Relaxed crystal structures

Ti2CP (P63/mmc), relaxed in r2SCAN:
{"group": "P6_3/mmc", "cell": {"a": 3.199, "c": 11.387}, "sites": [["Ti", "4f", "1/3", "2/3", 0.6021], ["C", "2a", 0, 0, 0], ["P", "2c", "1/3", "2/3", 0.25]]}

Th2CP (R-3m), relaxed in r2SCAN:
{"group": "R-3m", "cell": {"a": 3.941, "c": 19.898}, "sites": [["Th", "6c", 0, 0, 0.2597], ["C", "3a", 0, 0, 0], ["P", "3b", 0, 0, 0.5]]}

Lu2PS (R-3m), relaxed in r2SCAN:
{"group": "R-3m", "cell": {"a": 3.852, "c": 18.892}, "sites": [["Lu", "6c", 0, 0, 0.2467], ["S", "3a", 0, 0, 0], ["P", "3b", 0, 0, 0.5]]}

Lu2PS (P4/mmm), relaxed in r2SCAN:
{"group": "P4/mmm", "cell": {"a": 3.847, "c": 5.435}, "sites": [["Lu", "1a", 0, 0, 0], ["Lu", "1d", 0.5, 0.5, 0.5], ["P", "1c", 0.5, 0.5, 0], ["S", "1b", 0, 0, 0.5]]}

Sc2PS (R-3m), relaxed in r2SCAN:
{"group": "R-3m", "cell": {"a": 3.72, "c": 18.327}, "sites": [["Sc", "6c", 0, 0, 0.2467], ["S", "3a", 0, 0, 0], ["P", "3b", 0, 0, 0.5]]}

Li2PtP (F-43m), relaxed in r2SCAN:
{"group": "F-43m", "cell": {"a": 5.832}, "sites": [["P", "4a", 0, 0, 0], ["Li", "4b", 0.5, 0.5, 0.5], ["Pt", "4c", 0.25, 0.25, 0.25], ["Li", "4d", 0.75, 0.75, 0.75]]}

Li2PtP (F-43m), relaxed in PBEsol:
{"group": "F-43m", "cell": {"a": 5.802}, "sites": [["P", "4a", 0, 0, 0], ["Li", "4b", 0.5, 0.5, 0.5], ["Pt", "4c", 0.25, 0.25, 0.25], ["Li", "4d", 0.75, 0.75, 0.75]]}

LiMgPtP (F-43m), relaxed in r2SCAN:
{"group": "F-43m", "cell": {"a": 6.102}, "sites": [["P", "4a", 0, 0, 0], ["Mg", "4b", 0.5, 0.5, 0.5], ["Pt", "4c", 0.25, 0.25, 0.25], ["Li", "4d", 0.75, 0.75, 0.75]]}

Y2PS (R-3m), relaxed in r2SCAN:
{"group": "R-3m", "cell": {"a": 3.965, "c": 19.459}, "sites": [["Y", "6c", 0, 0, 0.247], ["S", "3a", 0, 0, 0], ["P", "3b", 0, 0, 0.5]]}

Lu2PS (I41/amd), relaxed in r2SCAN:
{"group": "I4_1/amd", "origin": 1, "cell": {"a": 5.438, "c": 10.914}, "sites": [["P", "4a", 0, 0, 0], ["S", "4b", 0, 0, 0.5], ["Lu", "8e", 0, 0, 0.2454]]}

Hf2CP (P63/mmc), relaxed in r2SCAN:
{"group": "P6_3/mmc", "cell": {"a": 3.42, "c": 11.973}, "sites": [["Hf", "4f", "1/3", "2/3", 0.6046], ["C", "2a", 0, 0, 0], ["P", "2c", "1/3", "2/3", 0.25]]}
